Relaxed point defects in La2Ti2O7 (Cmc21)

Each is one defect in a periodic cell, named by the atoms that it adds and removes. Nearby atoms may have rearranged, and its site needn't be the most stable one. Unless it was free, the lattice is the bulk crystal's, which may come from another functional.

One interstitial H atom (HLa16O56Ti16, charge +1), loosely relaxed in r2SCAN:
89
Lattice="7.8163 0 5.5821 -7.8163 0 5.5821 1.9541 -12.7967 0" pbc="T T T"
O 1.961 -5.084 1.015
O 0.2 -7.268 1.086
H 2.407 -5.962 1.137
O 0.237 -12.568 1.323
O 3.681 -12.557 1.326
O 0.389 -9.886 1.657
O 3.526 -9.845 1.676
O -1.816 -2.379 1.68
O 1.85 -2.391 1.681
La -1.926 -7.489 2.353
Ti -1.891 -4.13 2.518
O 3.916 -3.928 2.572
Ti 1.971 -4.094 2.711
Ti 0.003 -11.288 2.774
Ti 3.897 -11.26 2.774
La 1.932 -8.064 2.757
La 3.927 -1.434 2.8
La 0.021 -1.246 2.773
O 0.031 -3.88 2.98
O 1.961 -11.585 3.197
O 2.008 -5.654 3.715
O -1.967 -5.52 3.774
O 5.812 -5.518 3.807
O -3.758 -7.583 3.928
O -0.133 -7.582 4.008
O 4.028 -7.6 3.97
O -5.618 -0.219 4.094
O -2.176 -0.21 4.092
O 2.189 -0.226 4.095
O 5.642 -0.198 4.097
O -5.503 -2.938 4.432
O -2.291 -2.906 4.424
O 2.248 -2.942 4.41
O 5.587 -2.893 4.41
O -3.774 -10.389 4.501
O -0.142 -10.391 4.501
O 4.044 -10.397 4.504
O 7.682 -10.403 4.494
La -3.849 -4.932 5.049
La 0.006 -5.343 5.127
La 7.837 -5.314 5.063
O 1.961 -8.838 5.231
La 3.913 -5.141 5.247
O 0.01 -1.352 5.344
Ti -3.958 -8.569 5.407
Ti 7.808 -8.639 5.43
Ti -0.071 -8.665 5.496
Ti 3.93 -8.624 5.453
Ti -5.836 -1.534 5.537
Ti -1.96 -1.5 5.533
Ti 1.973 -1.51 5.547
Ti 5.865 -1.509 5.526
La -1.974 -11.52 5.58
La 5.859 -11.521 5.589
La -5.856 -11.328 5.601
La 1.957 -11.316 5.629
O -1.989 -8.855 5.876
O 5.877 -8.884 5.865
O 3.915 -1.205 5.932
O -3.903 -1.18 5.951
O -4.188 -7.151 6.644
O 1.873 -5.092 6.572
O 0.091 -7.253 6.691
O 3.826 -7.184 6.653
O -1.915 -5.224 6.682
O 5.994 -5.243 6.668
O 0.226 -12.572 6.901
O 3.696 -12.56 6.886
O 0.365 -9.876 7.228
O 3.552 -9.847 7.256
O -1.832 -2.381 7.261
O 1.859 -2.367 7.279
La -2.02 -7.436 7.927
O -1.952 -11.412 8.131
O 5.869 -11.411 8.133
Ti 1.931 -4.181 8.093
Ti -1.946 -4.123 8.146
O 3.936 -3.985 8.072
La 1.966 -7.845 8.188
Ti 0.008 -11.274 8.353
Ti 3.897 -11.258 8.363
La 3.915 -1.469 8.379
La 0.013 -1.271 8.36
O 0.018 -3.907 8.531
O 1.963 -11.603 8.75
O 2.023 -5.631 9.312
O -0.149 -7.55 9.55
O 1.953 -8.862 10.697
O 0.019 -1.341 10.918

One interstitial H atom (HLa16O56Ti16, charge -1), loosely relaxed in r2SCAN:
89
Lattice="7.8163 0 5.5821 -7.8163 0 5.5821 1.9541 -12.7967 0" pbc="T T T"
O 0 -1.168 0.433
O -0.171 -7.22 1.006
O 1.936 -5.418 0.991
O -0.393 -9.859 1.704
O -2.084 -2.356 1.75
O 2.018 -2.292 1.806
La 1.909 -7.468 2.291
Ti 2.248 -4.131 2.298
O -0.023 -3.987 2.428
La -1.965 -7.849 2.55
Ti -1.909 -4.204 2.478
O 1.946 -11.39 2.572
Ti -0.028 -11.271 2.793
Ti 3.909 -11.274 2.777
La 3.935 -1.243 2.835
La -0.01 -1.538 2.883
O -1.965 -11.618 3.212
O 5.856 -11.591 3.214
O 3.98 -3.788 3.182
O 1.974 -5.481 3.65
O -1.905 -5.657 3.692
O 5.904 -5.659 3.699
O -4.059 -7.625 3.91
O 0.124 -7.578 3.898
O 3.771 -7.595 3.918
O -1.727 -0.229 4.141
O 1.716 -0.233 4.129
O -4.037 -10.436 4.535
O 0.117 -10.408 4.526
O 3.765 -10.436 4.53
O 7.93 -10.431 4.543
O -1.616 -2.937 4.482
O 6.269 -2.928 4.524
O 1.515 -2.922 4.553
La -3.911 -5.293 5.07
La 3.906 -5.309 5.054
La 0.026 -5.062 5.066
O 5.846 -8.865 5.19
O -1.952 -8.835 5.202
La 7.784 -5.073 5.188
Ti -3.958 -8.66 5.396
Ti 3.879 -8.659 5.379
Ti -0.005 -8.595 5.372
Ti 7.792 -8.617 5.367
O 3.903 -1.369 5.376
O -3.917 -1.323 5.372
La -5.881 -11.54 5.612
La 1.93 -11.533 5.604
La -1.953 -11.318 5.633
La 5.853 -11.331 5.638
Ti -5.878 -1.513 5.576
Ti -1.941 -1.539 5.582
Ti 1.923 -1.52 5.577
Ti 5.891 -1.537 5.592
O -5.88 -8.902 5.815
O 1.943 -8.902 5.812
O -0.026 -1.159 6.004
O 5.75 -5.092 6.537
O -3.802 -7.268 6.615
O 4.006 -7.279 6.623
O -0.094 -7.179 6.579
O 2.032 -5.223 6.638
O -1.994 -5.12 6.565
H -4.334 -3.802 6.639
O 4.125 -12.556 6.935
O -3.673 -12.535 6.92
O -0.245 -12.535 6.941
O 7.575 -12.545 6.929
O -3.541 -9.867 7.262
O 4.279 -9.882 7.266
O -0.375 -9.837 7.282
O -2.064 -2.355 7.328
O 2.05 -2.351 7.331
La 1.926 -7.486 7.872
La -1.951 -7.802 8.095
Ti -1.938 -4.197 8.07
Ti 1.998 -4.15 8.108
O -0.014 -3.952 8.112
O 1.945 -11.386 8.161
Ti 3.911 -11.281 8.368
Ti -0.025 -11.248 8.376
La -0.012 -1.495 8.443
La 3.91 -1.286 8.405
O 3.883 -3.893 8.528
O 1.876 -5.544 9.322
O 0.113 -7.637 9.461
O -1.729 -0.237 9.717
O 1.698 -0.233 9.721
O 1.605 -2.916 10.079

One interstitial H atom (HLa16O56Ti16, atomic moments summing to 0.6 μB), loosely relaxed in r2SCAN:
89
Lattice="7.8163 0 5.5821 -7.8163 0 5.5821 1.9541 -12.7967 0" pbc="T T T"
O -0.01 -1.195 0.41
O -0.105 -7.177 0.991
O 2.056 -5.253 1.145
O -0.385 -9.854 1.691
O 2.054 -2.372 1.732
La 1.93 -7.485 2.32
O -0.01 -3.962 2.398
La -1.951 -7.816 2.54
O 1.943 -11.421 2.571
Ti -1.976 -4.196 2.569
Ti 1.964 -4.15 2.592
Ti -0.035 -11.264 2.78
Ti 3.907 -11.282 2.768
La -0.014 -1.486 2.84
La 3.905 -1.274 2.795
O 3.903 -3.9 3.034
O -1.96 -11.617 3.204
O 5.858 -11.619 3.191
O -1.859 -5.64 3.778
O 5.948 -5.632 3.787
O 1.841 -5.528 3.835
O 0.116 -7.691 3.853
O -4.042 -7.606 3.928
O 3.783 -7.563 3.935
O -1.725 -0.248 4.133
O 1.714 -0.231 4.129
O -4.043 -10.439 4.516
O 0.115 -10.439 4.529
O 3.776 -10.421 4.506
O 7.926 -10.44 4.527
O -1.56 -2.951 4.472
O 6.231 -2.958 4.482
O 1.568 -2.925 4.46
La -3.904 -5.376 5.101
La 3.91 -5.325 5.105
O -1.957 -8.852 5.209
O 5.858 -8.849 5.211
La -0.027 -5.003 5.335
La 7.783 -5 5.339
Ti -3.957 -8.683 5.401
Ti 3.869 -8.659 5.394
Ti -0.02 -8.623 5.363
Ti 7.799 -8.62 5.361
O 3.902 -1.398 5.353
O -3.914 -1.326 5.371
La -5.889 -11.534 5.6
La 1.944 -11.524 5.6
La -1.958 -11.33 5.632
La 5.853 -11.328 5.622
Ti 5.859 -1.553 5.565
Ti -5.928 -1.526 5.567
Ti -1.904 -1.548 5.571
Ti 1.94 -1.531 5.557
O -5.876 -8.918 5.825
O 1.947 -8.905 5.817
H -3.936 -3.06 5.761
O -0.006 -1.191 5.991
O -3.822 -7.296 6.633
O 4.002 -7.277 6.627
O -0.091 -7.174 6.57
O 5.719 -5.125 6.641
O -2.084 -5.159 6.66
O 2.066 -5.242 6.719
O -3.694 -12.576 6.918
O -0.225 -12.561 6.917
O 4.14 -12.582 6.922
O 7.571 -12.562 6.917
O -3.544 -9.891 7.242
O 4.272 -9.892 7.244
O -0.373 -9.85 7.271
O -2.066 -2.365 7.327
O 2.078 -2.387 7.296
O 5.73 -2.371 7.319
La 1.938 -7.484 7.897
O -0.011 -3.961 7.982
La -1.942 -7.79 8.11
Ti -1.975 -4.196 8.15
O 1.95 -11.419 8.155
Ti 1.963 -4.153 8.181
Ti -0.03 -11.261 8.357
Ti 3.91 -11.284 8.353
La -0.009 -1.487 8.422
La 3.907 -1.276 8.389
O 3.904 -3.907 8.604
O 0.12 -7.688 9.434
O 1.837 -5.532 9.417
O -1.729 -0.253 9.712
O 1.709 -0.236 9.712
O 1.542 -2.912 10.029

One interstitial H atom (HLa16O56Ti16, charge +1), loosely relaxed in HSE06:
89
Lattice="7.8163 0 5.5821 -7.8163 0 5.5821 1.9541 -12.7967 0" pbc="T T T"
O 1.968 -5.067 1.009
O 0.186 -7.28 1.06
H 2.404 -5.945 1.141
O 0.248 -12.56 1.347
O 3.674 -12.544 1.349
O 0.395 -9.89 1.681
O 3.517 -9.854 1.704
O -1.815 -2.374 1.691
O 1.851 -2.382 1.693
La -1.933 -7.47 2.326
Ti -1.889 -4.122 2.503
O 3.915 -3.929 2.608
La 1.935 -8.064 2.736
Ti 1.969 -4.08 2.711
Ti 0.01 -11.286 2.774
Ti 3.893 -11.259 2.778
La 3.93 -1.433 2.798
La 0.022 -1.234 2.774
O 0.032 -3.883 2.981
O 1.961 -11.59 3.223
O 2.009 -5.635 3.708
O -1.967 -5.512 3.753
O 5.815 -5.511 3.789
O -3.762 -7.609 3.912
O -0.14 -7.602 3.998
O 4.037 -7.624 3.956
O -5.607 -0.23 4.116
O -2.183 -0.221 4.112
O 2.199 -0.238 4.118
O 5.635 -0.207 4.119
O -2.299 -2.9 4.447
O 2.24 -2.934 4.417
O 5.597 -2.883 4.425
O -3.776 -10.398 4.512
O -0.144 -10.403 4.513
O 4.049 -10.407 4.52
O 7.682 -10.41 4.505
O -5.496 -2.931 4.454
La 7.844 -5.335 5.035
La -3.855 -4.923 5.016
La 0.004 -5.366 5.096
O 1.963 -8.837 5.216
La 3.912 -5.161 5.222
Ti -3.956 -8.574 5.386
Ti 3.935 -8.63 5.432
Ti 7.803 -8.644 5.408
O 0.009 -1.349 5.351
Ti -0.079 -8.674 5.476
Ti -5.83 -1.539 5.537
Ti -1.963 -1.504 5.533
Ti 1.973 -1.518 5.543
Ti 5.864 -1.515 5.524
La -1.977 -11.529 5.581
La 5.864 -11.532 5.591
La -5.857 -11.327 5.598
La 1.957 -11.313 5.63
O 5.877 -8.878 5.865
O -1.987 -8.847 5.873
O -3.901 -1.174 5.973
O 3.914 -1.204 5.951
O -4.177 -7.173 6.625
O 3.824 -7.193 6.628
O 1.867 -5.065 6.558
O 0.089 -7.264 6.665
O -1.915 -5.204 6.683
O 5.997 -5.225 6.663
O 0.233 -12.561 6.924
O 3.69 -12.549 6.907
O 0.368 -9.881 7.243
O 3.545 -9.854 7.274
O -1.831 -2.374 7.271
O 1.857 -2.362 7.287
La -2.026 -7.417 7.895
O -1.951 -11.419 8.137
O 5.87 -11.417 8.137
Ti 1.923 -4.173 8.071
Ti -1.945 -4.113 8.135
O 3.937 -3.989 8.097
La 1.967 -7.84 8.168
Ti 0.012 -11.269 8.353
Ti 3.892 -11.254 8.362
La 3.914 -1.473 8.378
La 0.013 -1.257 8.361
O 0.019 -3.912 8.532
O 1.964 -11.605 8.771
O 2.022 -5.62 9.291
O -0.148 -7.561 9.542
O 1.953 -8.856 10.699
O 0.022 -1.34 10.925

One interstitial H atom (HLa16O56Ti16, atomic moments summing to 0.9 μB), loosely relaxed in HSE06:
89
Lattice="7.8163 0 5.5821 -7.8163 0 5.5821 1.9541 -12.7967 0" pbc="T T T"
O 1.951 -5.131 0.921
O 0.168 -7.296 1.069
O 0.248 -12.55 1.348
O 3.675 -12.522 1.337
O 0.398 -9.904 1.681
O 3.511 -9.864 1.714
O -1.842 -2.357 1.693
O 1.853 -2.334 1.71
La -1.949 -7.46 2.317
O 4.004 -3.886 2.441
Ti -1.873 -4.121 2.524
La 1.94 -8.029 2.747
Ti 1.991 -4.101 2.686
Ti 0.01 -11.292 2.779
Ti 3.892 -11.266 2.781
La 3.943 -1.433 2.802
La 0.016 -1.252 2.776
O -0.071 -3.867 3.002
O 1.964 -11.607 3.224
O 2.01 -5.715 3.728
O -2.013 -5.521 3.76
O 5.798 -5.494 3.767
O -3.764 -7.661 3.9
O -0.161 -7.628 3.993
O 4.061 -7.649 3.957
O -5.604 -0.225 4.12
O -2.195 -0.217 4.112
O 2.219 -0.238 4.112
O 5.628 -0.198 4.126
O 2.281 -2.923 4.446
O 5.576 -2.858 4.419
O -3.785 -10.417 4.532
O -0.136 -10.423 4.524
O 4.047 -10.426 4.533
O 7.681 -10.415 4.511
O -5.501 -2.908 4.481
O -2.323 -2.878 4.465
La 7.836 -5.312 5.034
La 0.012 -5.37 5.061
La -3.859 -4.852 5.065
O 1.964 -8.857 5.193
La 3.885 -5.173 5.209
O 0.011 -1.33 5.32
Ti -3.951 -8.591 5.39
Ti 3.934 -8.646 5.43
Ti 7.799 -8.644 5.417
Ti -0.076 -8.689 5.474
Ti -1.946 -1.487 5.543
Ti 1.991 -1.527 5.541
Ti 5.852 -1.51 5.537
La -1.976 -11.535 5.582
La 5.865 -11.538 5.594
La -5.861 -11.326 5.61
La 1.962 -11.323 5.633
Ti -5.83 -1.524 5.57
O -1.98 -8.875 5.874
O 5.872 -8.896 5.868
O -3.896 -1.158 5.984
O 3.917 -1.178 5.965
O -4.145 -7.185 6.619
O 3.805 -7.201 6.618
H -5.413 -5.991 6.635
O 1.854 -5.058 6.559
O 0.103 -7.289 6.66
O -1.857 -5.218 6.658
O 5.979 -5.227 6.667
O 0.237 -12.547 6.921
O 3.685 -12.53 6.918
O 0.382 -9.89 7.251
O 3.533 -9.86 7.279
O -1.776 -2.341 7.266
O 1.853 -2.341 7.29
La -2.015 -7.407 7.883
O -1.949 -11.408 8.133
O 5.87 -11.398 8.139
Ti 1.929 -4.173 8.079
Ti -1.956 -4.105 8.101
O 3.901 -3.949 8.118
La 1.967 -7.843 8.183
Ti 0.014 -11.272 8.359
Ti 3.892 -11.257 8.367
La 3.905 -1.479 8.397
La 0.032 -1.265 8.391
O 0.045 -3.88 8.566
O 1.96 -11.609 8.78
O 2.03 -5.63 9.282
O -0.155 -7.563 9.548
O 1.949 -8.863 10.71
O 0.016 -1.333 10.935

One interstitial H atom (HLa16O56Ti16, charge -1), loosely relaxed in HSE06:
89
Lattice="7.8163 0 5.5821 -7.8163 0 5.5821 1.9541 -12.7967 0" pbc="T T T"
O -0.001 -1.157 0.46
O -0.17 -7.233 0.982
O 1.933 -5.409 0.98
O -0.398 -9.86 1.725
O -2.093 -2.348 1.755
O 2.024 -2.299 1.813
La 1.906 -7.457 2.262
Ti 2.264 -4.13 2.283
O -0.051 -3.988 2.446
La -1.966 -7.854 2.525
Ti -1.924 -4.2 2.452
O 1.949 -11.385 2.573
Ti -0.029 -11.262 2.789
Ti 3.916 -11.268 2.78
La 3.938 -1.23 2.845
La -0.012 -1.546 2.89
O -1.962 -11.617 3.24
O 5.858 -11.593 3.243
O 3.988 -3.805 3.162
O 1.983 -5.486 3.626
O -1.916 -5.65 3.668
O 5.903 -5.662 3.67
O -4.061 -7.647 3.904
O 0.124 -7.605 3.879
O 3.771 -7.618 3.913
O -1.711 -0.23 4.161
O 1.699 -0.239 4.15
O -4.036 -10.44 4.55
O 0.117 -10.415 4.535
O 3.767 -10.441 4.545
O -1.605 -2.921 4.5
O 6.27 -2.916 4.54
O 7.931 -10.437 4.552
O 1.503 -2.912 4.581
La -3.912 -5.314 5.049
La 3.908 -5.337 5.022
La 0.03 -5.066 5.002
O 5.846 -8.867 5.205
O -1.952 -8.837 5.21
La 7.774 -5.082 5.16
Ti -0.002 -8.602 5.349
Ti 7.795 -8.624 5.348
Ti -3.961 -8.662 5.382
Ti 3.874 -8.665 5.369
O 3.9 -1.359 5.375
O -3.916 -1.32 5.376
La -5.879 -11.542 5.621
La 1.93 -11.534 5.606
La -1.951 -11.309 5.642
La 5.856 -11.326 5.648
Ti -5.882 -1.514 5.577
Ti -1.934 -1.537 5.579
Ti 1.916 -1.521 5.58
Ti 5.893 -1.538 5.588
O -5.879 -8.892 5.811
O 1.941 -8.891 5.812
O -0.025 -1.143 6.038
O -1.987 -5.089 6.55
O 5.741 -5.077 6.521
O -3.802 -7.277 6.598
O 4.001 -7.292 6.606
O -0.092 -7.197 6.556
O 2.031 -5.214 6.632
H -4.335 -3.81 6.628
O -3.658 -12.527 6.946
O -0.255 -12.522 6.962
O 4.141 -12.544 6.962
O 7.566 -12.533 6.95
O -3.533 -9.873 7.285
O 4.286 -9.885 7.288
O -0.38 -9.842 7.301
O -2.062 -2.345 7.336
O 2.047 -2.348 7.343
La 1.928 -7.466 7.851
La -1.949 -7.816 8.064
Ti -1.928 -4.19 8.051
Ti 2.002 -4.154 8.095
O -0.012 -3.951 8.138
O 1.947 -11.384 8.164
Ti 3.919 -11.272 8.37
Ti -0.028 -11.242 8.374
La 3.907 -1.273 8.413
O 3.873 -3.897 8.539
La -0.012 -1.497 8.454
O 1.877 -5.542 9.306
O 0.113 -7.666 9.447
O -1.715 -0.238 9.735
O 1.686 -0.235 9.746
O 1.602 -2.905 10.103

Al in place of one Ti atom (AlLa16O56Ti15, charge -1), loosely relaxed in r2SCAN:
88
Lattice="7.8163 0 5.5821 -7.8163 0 5.5821 1.9541 -12.7967 0" pbc="T T T"
O 0.003 -1.201 0.404
O -0.134 -7.174 0.995
O 2.041 -5.189 1.116
O -0.399 -9.853 1.679
O 2.067 -2.458 1.701
La 1.938 -7.317 2.296
O 1.955 -11.422 2.544
Ti -1.941 -4.191 2.549
O -0.017 -3.973 2.463
La -1.948 -7.828 2.576
Al 1.98 -4.086 2.584
Ti -0.02 -11.264 2.765
Ti 3.918 -11.292 2.77
La 0.004 -1.513 2.831
La 3.904 -1.318 2.797
O 3.93 -3.897 2.962
O -1.951 -11.619 3.197
O 5.866 -11.627 3.195
O -1.908 -5.657 3.747
O 5.948 -5.645 3.751
O 1.885 -5.449 3.785
O -4.046 -7.573 3.944
O 0.138 -7.611 3.893
O 3.773 -7.558 3.932
O -1.716 -0.243 4.111
O 1.71 -0.206 4.121
O 1.655 -2.886 4.372
O -4.041 -10.419 4.502
O 0.132 -10.425 4.511
O 3.772 -10.414 4.493
O -1.6 -2.955 4.471
O 6.215 -2.944 4.477
La -3.939 -5.276 5.141
La 3.9 -5.293 5.057
O -1.947 -8.852 5.158
O 5.858 -8.852 5.158
La 0 -5.087 5.187
La 7.822 -4.979 5.338
O 3.914 -1.358 5.344
Ti -3.941 -8.654 5.409
Ti 0.006 -8.612 5.37
Ti 3.89 -8.647 5.39
Ti 7.831 -8.617 5.384
O -3.902 -1.386 5.367
Ti 1.944 -1.529 5.538
La -5.866 -11.543 5.587
La 1.949 -11.534 5.592
La -1.949 -11.327 5.621
La 5.861 -11.324 5.617
Ti -5.876 -1.546 5.585
Ti -1.928 -1.547 5.56
Ti 5.878 -1.535 5.562
O -5.867 -8.889 5.834
O 1.952 -8.9 5.831
O 0.011 -1.202 5.961
O -3.777 -7.274 6.635
O 4.026 -7.274 6.627
O -0.105 -7.191 6.59
O -2.056 -5.094 6.596
O 5.731 -5.072 6.597
O 2.056 -5.249 6.697
O -3.662 -12.61 6.926
O -0.22 -12.55 6.898
O 4.142 -12.576 6.913
O 7.584 -12.547 6.899
O -3.513 -9.915 7.221
O 4.29 -9.889 7.241
O -0.386 -9.858 7.263
O -2.052 -2.354 7.309
O 2.088 -2.389 7.262
O 5.735 -2.354 7.312
La 1.947 -7.472 7.897
O 0.01 -3.937 8.046
O 1.955 -11.408 8.137
Ti -1.989 -4.197 8.125
La -1.929 -7.821 8.163
Ti 1.958 -4.153 8.156
Ti -0.025 -11.271 8.356
Ti 3.919 -11.286 8.353
La 0.007 -1.491 8.409
La 3.904 -1.296 8.401
O 3.894 -3.887 8.606
O 0.146 -7.697 9.446
O 1.854 -5.534 9.395
O -1.699 -0.243 9.692
O 1.72 -0.225 9.708
O 1.604 -2.908 10.025
O 0.127 -10.439 10.108

Al in place of one Ti atom (AlLa16O56Ti15, charge +1), loosely relaxed in r2SCAN:
88
Lattice="7.8163 0 5.5821 -7.8163 0 5.5821 1.9541 -12.7967 0" pbc="T T T"
O 0.015 -1.212 0.274
O -0.116 -7.203 1.035
O 2.004 -5.285 1.071
O 2.077 -2.4 1.627
O -0.349 -9.846 1.691
La 1.937 -7.474 2.321
Ti -1.958 -4.194 2.537
Ti 1.954 -4.149 2.451
O 2.005 -11.4 2.599
La -1.937 -7.857 2.573
O 0.04 -3.899 2.601
Ti 3.955 -11.199 2.717
La -0.074 -1.405 2.688
Ti 0.021 -11.262 2.786
La 3.906 -1.313 2.829
O 3.882 -3.886 2.958
O -1.928 -11.63 3.144
O 5.834 -11.624 3.214
O -1.899 -5.668 3.734
O 5.874 -5.673 3.727
O 1.892 -5.386 3.843
O -4.026 -7.569 3.934
O 0.154 -7.577 3.95
O 3.739 -7.626 3.951
O 1.767 -0.539 4.148
O -1.679 -0.207 4.137
O 1.779 -2.076 4.244
O 6.073 -2.933 4.438
O -4.013 -10.408 4.51
O 0.12 -10.404 4.517
O -1.64 -2.927 4.457
O 3.786 -10.568 4.553
La -3.9 -5.3 5.067
La 3.931 -5.347 5.109
La 7.776 -5.153 5.125
O 5.855 -8.869 5.178
O -1.945 -8.84 5.177
La -0.069 -5.224 5.23
Ti 3.891 -8.708 5.423
Ti -3.917 -8.634 5.404
Ti -0.004 -8.635 5.405
Ti 7.829 -8.621 5.398
O -3.885 -1.306 5.37
Ti -5.839 -1.521 5.521
O 3.907 -1.25 5.532
La -5.869 -11.54 5.564
La -1.933 -11.368 5.586
Ti -1.841 -1.537 5.584
Ti 5.796 -1.528 5.559
La 1.892 -11.509 5.681
La 5.916 -11.337 5.673
O -5.857 -8.887 5.836
O 1.952 -8.93 5.852
Al 1.978 -1.289 5.909
O 0.032 -1.177 6.057
O -3.8 -7.252 6.635
O 4.022 -7.297 6.623
O -0.115 -7.212 6.635
O -2.073 -5.08 6.592
O 5.812 -5.089 6.59
O 2.021 -5.247 6.67
O 4.091 -12.556 6.881
O 7.725 -12.557 6.933
O -3.701 -12.546 6.931
O -0.219 -12.538 6.924
O 4.289 -9.895 7.249
O -3.502 -9.819 7.24
O -0.379 -9.864 7.266
O -2.057 -2.369 7.316
O 2.081 -2.403 7.282
O 5.769 -2.381 7.301
La 1.951 -7.494 7.917
Ti -2.01 -4.178 8.12
Ti 1.957 -4.147 8.12
O 1.951 -11.4 8.202
La -1.949 -7.848 8.169
O -0.014 -3.995 8.156
Ti -0.043 -11.278 8.377
Ti 3.92 -11.281 8.389
O 3.943 -3.93 8.531
La -0.031 -1.509 8.495
La 3.943 -1.331 8.451
O 1.914 -5.547 9.363
O 0.124 -7.59 9.509
O -1.778 -0.221 9.689
O 1.766 -0.197 9.662
O 1.715 -2.905 9.972
O 0.123 -10.408 10.111

Al in place of one Ti atom (AlLa16O56Ti15, charge +3), loosely relaxed in r2SCAN:
88
Lattice="7.8163 0 5.5821 -7.8163 0 5.5821 1.9541 -12.7967 0" pbc="T T T"
O 0.237 -7.188 1.033
O 0.225 -12.569 1.323
O 3.625 -12.613 1.354
O 3.544 -9.865 1.649
O 0.314 -9.848 1.647
O -1.888 -2.394 1.65
O 1.831 -2.432 1.763
La -1.925 -7.525 2.338
Ti -1.9 -4.139 2.499
O 3.871 -4.087 2.594
La 1.954 -7.88 2.688
Ti -0.018 -11.259 2.755
Ti 3.868 -11.253 2.782
La 3.899 -1.346 2.799
La -0.053 -1.213 2.75
O -0.033 -3.883 2.903
Al 1.752 -3.912 2.929
O 1.93 -11.568 3.178
O -1.946 -5.558 3.738
O 1.931 -5.555 3.68
O 5.825 -5.497 3.807
O -3.768 -7.595 3.916
O -0.127 -7.595 3.975
O 4.008 -7.538 3.97
O -5.68 -0.285 4.109
O -2.194 -0.233 4.095
O 2.141 -0.207 4.123
O 5.639 -0.198 4.114
O 5.442 -2.904 4.312
O -2.298 -2.926 4.388
O 2.192 -2.931 4.402
O -3.794 -10.43 4.498
O -0.168 -10.414 4.494
O 4.038 -10.38 4.482
O 7.67 -10.391 4.48
O -5.555 -3.027 4.491
La -3.837 -5.183 4.973
La 0.002 -5.372 5.125
La 7.788 -5.325 5.075
O 1.949 -8.842 5.216
La 3.857 -5.201 5.249
Ti -0.05 -8.683 5.447
Ti -3.928 -8.622 5.394
Ti 3.917 -8.617 5.426
Ti 7.808 -8.637 5.408
O -0.026 -1.372 5.369
Ti -5.875 -1.604 5.547
Ti 5.814 -1.556 5.485
Ti -1.996 -1.543 5.512
La -1.983 -11.556 5.576
La 5.854 -11.517 5.589
La -5.886 -11.344 5.587
La 1.941 -11.332 5.613
Ti 1.933 -1.501 5.558
O -1.995 -8.879 5.838
O 5.872 -8.854 5.824
O -3.943 -1.208 5.949
O 3.88 -1.203 5.921
O -4.115 -7.173 6.587
O 5.952 -5.252 6.646
O 1.853 -5.152 6.611
O 0.069 -7.275 6.661
O 3.808 -7.207 6.651
O -1.903 -5.226 6.702
O 0.201 -12.588 6.917
O 3.663 -12.584 6.894
O 0.35 -9.885 7.216
O 3.558 -9.866 7.233
O -4.813 -4.506 7.185
O -1.9 -2.402 7.266
O 1.848 -2.4 7.289
La -2.015 -7.462 7.921
O -1.98 -11.476 8.137
O 5.841 -11.444 8.139
Ti 1.984 -4.203 8.103
Ti -1.769 -4.11 8.132
O 3.902 -4.037 8.087
La 1.945 -7.849 8.161
Ti 0.004 -11.271 8.339
Ti 3.881 -11.266 8.341
La 0.007 -1.24 8.34
La 3.891 -1.479 8.377
O 0.025 -3.894 8.542
O 1.943 -11.595 8.741
O 1.963 -5.661 9.356
O -0.157 -7.546 9.534
O 1.944 -8.88 10.719
O -0.034 -1.446 10.919

Al in place of one Ti atom (AlLa16O56Ti15, atomic moments summing to 0.9 μB), loosely relaxed in r2SCAN:
88
Lattice="7.8163 0 5.5821 -7.8163 0 5.5821 1.9541 -12.7967 0" pbc="T T T"
O 0.018 -1.203 0.36
O -0.117 -7.195 1.037
O 2.026 -5.255 1.118
O 2.104 -2.408 1.626
O -0.376 -9.844 1.693
O -2.041 -2.364 1.733
La 1.94 -7.448 2.329
Ti -1.965 -4.181 2.547
Ti 1.959 -4.118 2.54
O 0.016 -3.935 2.533
O 1.975 -11.407 2.576
La -1.94 -7.861 2.595
Ti 3.936 -11.271 2.743
Ti -0.004 -11.274 2.776
La -0.006 -1.456 2.804
La 3.862 -1.334 2.912
O 3.914 -3.927 2.974
O -1.956 -11.634 3.152
O 5.861 -11.622 3.196
O -1.903 -5.661 3.741
O 5.916 -5.662 3.739
O 0.146 -7.6 3.941
O 1.874 -5.43 3.859
O -4.044 -7.571 3.951
O 3.75 -7.589 3.959
O -1.704 -0.225 4.103
O 1.761 -0.291 4.151
O 1.784 -2.579 4.307
O 6.154 -2.943 4.445
O 3.779 -10.472 4.515
O -4.039 -10.412 4.483
O 0.118 -10.414 4.517
O -1.639 -2.956 4.461
La -3.916 -5.306 5.08
La 3.93 -5.325 5.106
O -1.955 -8.852 5.166
O 5.856 -8.858 5.165
La 7.784 -5.103 5.189
La -0.069 -5.146 5.264
O -3.907 -1.32 5.309
Ti -3.92 -8.657 5.416
Ti 3.891 -8.685 5.425
Ti 0.005 -8.635 5.41
Ti 7.829 -8.629 5.407
Ti -5.855 -1.523 5.516
O 3.937 -1.28 5.464
La -5.873 -11.553 5.577
La 1.921 -11.55 5.611
La -1.944 -11.368 5.594
La 5.887 -11.344 5.638
Ti -1.899 -1.548 5.565
Ti 5.856 -1.534 5.561
Al 1.959 -1.362 5.707
O 1.946 -8.91 5.849
O -5.865 -8.895 5.856
O 0.004 -1.205 5.972
O -3.795 -7.273 6.645
O 4.03 -7.29 6.645
O -0.128 -7.199 6.627
O -2.088 -5.086 6.589
O 5.783 -5.073 6.594
O 2.033 -5.263 6.68
O -3.687 -12.574 6.917
O 4.095 -12.618 6.871
O -0.213 -12.54 6.894
O 7.662 -12.538 6.908
O -3.51 -9.878 7.234
O 4.284 -9.913 7.221
O 2.077 -2.407 7.207
O -0.393 -9.85 7.268
O -2.096 -2.36 7.309
La 1.94 -7.472 7.917
O 1.951 -11.403 8.142
Ti -1.992 -4.184 8.117
Ti 1.961 -4.123 8.103
O -0.015 -3.979 8.051
La -1.947 -7.86 8.188
Ti -0.035 -11.281 8.353
Ti 3.905 -11.302 8.356
La -0.024 -1.489 8.399
La 3.917 -1.309 8.365
O 3.92 -3.913 8.541
O 1.886 -5.521 9.371
O 0.135 -7.617 9.509
O -1.721 -0.232 9.682
O 1.709 -0.199 9.665
O 1.641 -2.893 9.952
O 0.129 -10.417 10.1
